Relaxed structures: Sr2OTe

One point defect at a time was put into Sr2OTe: Sr vacancy (10-fold site); O interstitial. The perfect cell has 32 atoms. Its lattice was held, and the atoms relaxed.

Sr2OTe (P4/nmm), relaxed in r2SCAN:
{"group": "P4/nmm", "origin": 2, "cell": {"a": 4.783, "c": 9.526}, "sites": [["O", "2c", 0.25, 0.25, 0.0822], ["Sr", "2a", 0.25, 0.75, 0], ["Sr", "2c", 0.25, 0.25, 0.3299], ["Te", "2c", 0.25, 0.25, 0.6919]]}

Sr2OTe (P4/nmm), relaxed in r2SCAN+rVV10:
{"group": "P4/nmm", "origin": 2, "cell": {"a": 4.76, "c": 9.463}, "sites": [["O", "2c", 0.25, 0.25, 0.0827], ["Sr", "2a", 0.25, 0.75, 0], ["Sr", "2c", 0.25, 0.25, 0.3311], ["Te", "2c", 0.25, 0.25, 0.6928]]}

A neutral Sr vacancy (10-fold site) in Sr2OTe (P4/nmm), 32-atom cell, relaxed in HSE06:
{"group": "I4mm", "cell": {"a": 9.555, "c": 19.042}, "sites": [["O", "2a", 0, 0, 0.5426], ["O", "2a", 0, 0, 0.9731], ["O", "4b", 0, 0.5, 0.0421], ["O", "8c", 0.2482, 0.2482, 0.9597], ["Sr", "2a", 0, 0, 0.662], ["Sr", "4b", 0, 0.5, 0.1668], ["Sr", "8c", 0.2402, 0.2402, 0.3356], ["Sr", "8d", 0, 0.2467, 0.5034], ["Sr", "8d", 0, 0.2606, 0.002], ["Te", "2a", 0, 0, 0.3561], ["Te", "2a", 0, 0, 0.8672], ["Te", "4b", 0, 0.5, 0.3479], ["Te", "8c", 0.2468, 0.2468, 0.6543]]}

A neutral Sr vacancy (10-fold site) in Sr2OTe (P4/nmm), 32-atom cell, relaxed in PBEsol:
{"group": "I4mm", "cell": {"a": 9.466, "c": 18.801}, "sites": [["O", "2a", 0, 0, 0.5435], ["O", "2a", 0, 0, 0.9747], ["O", "4b", 0, 0.5, 0.043], ["O", "8c", 0.2482, 0.2482, 0.9592], ["Sr", "2a", 0, 0, 0.6638], ["Sr", "4b", 0, 0.5, 0.1679], ["Sr", "8c", 0.2406, 0.2406, 0.3346], ["Sr", "8d", 0, 0.247, 0.5034], ["Sr", "8d", 0, 0.26, 0.002], ["Te", "2a", 0, 0, 0.3568], ["Te", "2a", 0, 0, 0.866], ["Te", "4b", 0, 0.5, 0.3494], ["Te", "8c", 0.2472, 0.2472, 0.6532]]}

A neutral Sr vacancy (10-fold site) in Sr2OTe (P4/nmm), 32-atom cell, relaxed in r2SCAN:
{"group": "I4mm", "cell": {"a": 9.565, "c": 19.053}, "sites": [["O", "2a", 0, 0, 0.5431], ["O", "2a", 0, 0, 0.9734], ["O", "4b", 0, 0.5, 0.0425], ["O", "8c", 0.2483, 0.2483, 0.9595], ["Sr", "2a", 0, 0, 0.6629], ["Sr", "4b", 0, 0.5, 0.1673], ["Sr", "8c", 0.2403, 0.2403, 0.3351], ["Sr", "8d", 0, 0.2469, 0.5033], ["Sr", "8d", 0, 0.2603, 0.0021], ["Te", "2a", 0, 0, 0.3564], ["Te", "2a", 0, 0, 0.8665], ["Te", "4b", 0, 0.5, 0.3485], ["Te", "8c", 0.2472, 0.2472, 0.6538]]}

A neutral Sr vacancy (10-fold site) in Sr2OTe (P4/nmm), 32-atom cell, relaxed in r2SCAN+rVV10:
{"group": "I4mm", "cell": {"a": 9.52, "c": 18.926}, "sites": [["O", "2a", 0, 0, 0.5435], ["O", "2a", 0, 0, 0.973], ["O", "4b", 0, 0.5, 0.0429], ["O", "8c", 0.248, 0.248, 0.9594], ["Sr", "2a", 0, 0, 0.6637], ["Sr", "4b", 0, 0.5, 0.1681], ["Sr", "8c", 0.2406, 0.2406, 0.3345], ["Sr", "8d", 0, 0.2472, 0.5031], ["Sr", "8d", 0, 0.2598, 0.0027], ["Te", "2a", 0, 0, 0.356], ["Te", "2a", 0, 0, 0.8654], ["Te", "4b", 0, 0.5, 0.3491], ["Te", "8c", 0.2479, 0.2479, 0.6535]]}

A neutral O interstitial in Sr2OTe (P4/nmm), 32-atom cell, relaxed in HSE06:
33
Lattice="0 9.5554 0 -9.5554 0 0 4.7777 4.7777 9.521" pbc="T T T"
Sr -7.179 2.416 0.03
Sr -2.402 2.368 0.101
Sr -2.402 7.195 0.085
O -7.179 4.841 0.753
O -2.402 4.797 0.765
O -7.179 9.585 0.763
O -2.402 9.571 0.797
Te -4.761 2.462 2.858
Te -0.042 2.462 2.858
Te -4.785 7.228 2.943
Te -0.019 7.228 2.943
Sr -2.402 4.81 3.124
Sr -7.179 4.855 3.106
Sr -2.402 9.603 3.149
Sr -7.179 9.67 3.178
O 2.376 10.895 5.469
Sr -4.988 11.926 6.295
Sr 0.185 11.926 6.295
Sr -4.673 7.103 6.37
Sr -0.131 7.103 6.37
Te -2.402 4.69 6.558
Te 2.376 4.92 6.585
Te -2.402 9.601 6.552
Te 2.376 9.33 6.693
O -4.797 7.187 8.718
O -0.007 7.187 8.718
O -4.853 11.947 8.691
O 0.05 11.947 8.691
Sr -2.402 11.973 9.39
Sr -4.785 4.78 9.497
Sr -0.019 4.78 9.497
Sr -0.014 9.577 9.504
Sr 4.766 9.577 9.504

A neutral O interstitial in Sr2OTe (P4/nmm), 32-atom cell, relaxed in PBEsol:
33
Lattice="0 9.4664 0 -9.4664 0 0 4.7332 4.7332 9.4003" pbc="T T T"
Sr -7.113 2.393 0.02
Sr -2.379 2.342 0.094
Sr -2.379 7.125 0.071
O -2.379 4.748 0.757
O -7.113 4.788 0.757
O -7.113 9.497 0.765
O -2.379 9.475 0.795
Te -4.715 2.43 2.803
Te -0.044 2.43 2.803
Te -4.744 7.153 2.879
Te -0.015 7.153 2.879
Sr -7.113 4.794 3.092
Sr -2.379 4.76 3.1
Sr -2.379 9.507 3.127
Sr -7.113 9.569 3.16
O 2.354 10.837 5.38
Sr -4.933 11.814 6.2
Sr 0.174 11.814 6.2
Sr -4.634 7.042 6.267
Sr -0.124 7.042 6.267
Te -2.379 4.653 6.498
Te 2.354 4.877 6.529
Te -2.379 9.511 6.495
Te 2.354 9.259 6.631
O -4.758 7.126 8.597
O 0 7.126 8.597
O -4.801 11.838 8.576
O 0.042 11.838 8.576
Sr -2.379 11.862 9.29
Sr -4.74 4.735 9.378
Sr -0.019 4.735 9.378
Sr -0.017 9.488 9.387
Sr 4.725 9.488 9.387

A neutral O interstitial in Sr2OTe (P4/nmm), 32-atom cell, relaxed in r2SCAN:
33
Lattice="0 9.5653 0 -9.5653 0 0 4.7827 4.7827 9.5263" pbc="T T T"
Sr -7.187 2.418 0.022
Sr -2.404 2.369 0.095
Sr -2.404 7.201 0.072
O -7.187 4.84 0.759
O -2.404 4.8 0.764
O -7.187 9.597 0.768
O -2.404 9.576 0.798
Te -4.765 2.459 2.853
Te -0.043 2.459 2.853
Te -4.793 7.231 2.934
Te -0.015 7.231 2.934
Sr -7.187 4.849 3.12
Sr -2.404 4.813 3.132
Sr -2.404 9.609 3.156
Sr -7.187 9.677 3.19
O 2.378 10.925 5.457
Sr -4.986 11.936 6.292
Sr 0.178 11.936 6.292
Sr -4.686 7.114 6.364
Sr -0.123 7.114 6.364
Te -2.404 4.703 6.571
Te 2.378 4.917 6.602
Te -2.404 9.606 6.566
Te 2.378 9.363 6.714
O -4.806 7.198 8.719
O -0.003 7.198 8.719
O -4.852 11.961 8.695
O 0.044 11.961 8.695
Sr -2.404 11.987 9.408
Sr -4.79 4.785 9.503
Sr -0.019 4.785 9.503
Sr -0.017 9.588 9.513
Sr 4.774 9.588 9.513

A neutral O interstitial in Sr2OTe (P4/nmm), 32-atom cell, relaxed in r2SCAN+rVV10:
33
Lattice="0 9.52 0 -9.52 0 0 4.76 4.76 9.4631" pbc="T T T"
Sr -7.153 2.406 0.018
Sr -2.393 2.358 0.091
Sr -2.393 7.166 0.064
O -7.153 4.813 0.762
O -2.393 4.776 0.761
O -2.393 9.529 0.796
O -7.153 9.551 0.768
Te -4.741 2.443 2.828
Te -0.044 2.443 2.828
Te -4.773 7.193 2.904
Te -0.013 7.193 2.904
Sr -7.153 4.816 3.115
Sr -2.393 4.789 3.121
Sr -2.393 9.561 3.146
Sr -7.153 9.625 3.18
O 2.367 10.888 5.418
Sr -4.953 11.881 6.242
Sr 0.168 11.881 6.242
Sr -4.666 7.083 6.308
Sr -0.12 7.083 6.308
Te -2.393 4.682 6.536
Te -2.393 9.561 6.532
Te 2.367 4.893 6.569
Te 2.367 9.326 6.675
O -4.825 11.905 8.634
O 0.04 11.905 8.634
O -4.785 7.166 8.655
O -0.001 7.166 8.655
Sr -4.767 4.763 9.44
Sr -0.018 4.763 9.44
Sr -2.393 11.93 9.357
Sr -0.018 9.543 9.452
Sr 4.753 9.543 9.452
